Relaxed structures from a DFT study of gaseous Sn(OH)(OiPr); name: hydroxo(isopropoxo)tin

They can include metastable forms and fragments. An ion may have rearranged or come apart. Learned potentials proposed many of the starting structures.

The neutral form of Sn(OH)(OiPr) (3 C, 8 H, 2 O and 1 Sn atoms, singlet), relaxed in ωB97X-D3(BJ):
14
pbc="F F F"
Sn 0.55 1.449 2.283
O -1.183 2.115 2.931
H -1.919 1.842 2.366
C 0.013 -1.662 -0.193
C 0.475 -0.209 -0.214
C 0.314 0.428 -1.591
O -0.276 0.535 0.736
H 0.576 -2.271 -0.918
H -1.058 -1.718 -0.444
H 0.152 -2.097 0.809
H 1.555 -0.187 0.051
H -0.749 0.43 -1.88
H 0.885 -0.124 -2.356
H 0.666 1.471 -1.578

The cation of Sn(OH)(OiPr) (3 C, 8 H, 2 O and 1 Sn atoms, charge +1, doublet), relaxed in ωB97X-D3(BJ):
14
pbc="F F F"
Sn 0.272 0.546 2.679
O -1.497 0.648 1.894
H -2.298 0.653 2.435
C 0.559 -1.357 -0.115
C 0.842 0.092 -0.468
C -0.327 0.766 -1.308
O 0.972 0.926 0.608
H 0.514 -1.971 -1.027
H -0.411 -1.454 0.398
H 1.366 -1.766 0.515
H 1.739 0.232 -1.106
H -1.255 0.722 -0.724
H -0.404 0.161 -2.223
H -0.07 1.803 -1.558

The anion of Sn(OH)(OiPr) (3 C, 8 H, 2 O and 1 Sn atoms, charge -1, doublet), relaxed in ωB97X-D3(BJ):
14
pbc="F F F"
Sn 0.51 1.762 2.25
O -0.97 0.586 3.095
H -1.659 0.491 2.426
C -0.339 -1.14 0.074
C 0.485 0.1 -0.297
C 0.529 0.298 -1.817
O -0.028 1.251 0.305
H 0.067 -2.057 -0.392
H -1.383 -1.007 -0.261
H -0.344 -1.27 1.168
H 1.53 -0.09 0.045
H -0.491 0.479 -2.198
H 0.949 -0.583 -2.335
H 1.143 1.179 -2.063

The neutral form of Sn(OiPr) (3 C, 7 H, 1 O and 1 Sn atoms, doublet), relaxed in ωB97X-D3(BJ):
12
pbc="F F F"
Sn -2.647 1.93 -0.172
C -0.288 -1.292 0.374
C -0.236 0.107 -0.223
C 1.175 0.679 -0.213
O -1.085 0.961 0.532
H 0.363 -1.976 -0.177
H -1.308 -1.683 0.344
H 0.036 -1.261 1.418
H -0.589 0.058 -1.266
H 1.534 0.758 0.817
H 1.185 1.677 -0.658
H 1.86 0.04 -0.777

The cation of Sn(OiPr) (3 C, 7 H, 1 O and 1 Sn atoms, charge +1, singlet), relaxed in ωB97X-D3(BJ):
12
pbc="F F F"
Sn -2.49 2.074 0.694
C -0.323 -1.281 0.361
C -0.176 0.002 -0.431
C 1.153 0.699 -0.228
O -1.239 0.915 -0.028
H 0.43 -1.998 0.031
H -1.307 -1.728 0.208
H -0.171 -1.094 1.427
H -0.356 -0.18 -1.493
H 1.321 0.908 0.832
H 1.2 1.632 -0.793
H 1.959 0.051 -0.579

The anion of Sn(OiPr) (3 C, 7 H, 1 O and 1 Sn atoms, charge -1, triplet), relaxed in ωB97X-D3(BJ):
12
pbc="F F F"
Sn -1.94 2.191 1.51
C 0.448 0.068 -1.363
C -0.327 0.15 -0.045
C 0.278 -0.794 0.999
O -0.324 1.463 0.411
H -0.007 0.734 -2.1
H 1.481 0.395 -1.2
H 0.459 -0.953 -1.764
H -1.359 -0.198 -0.244
H 0.273 -1.838 0.659
H -0.292 -0.723 1.929
H 1.311 -0.494 1.208
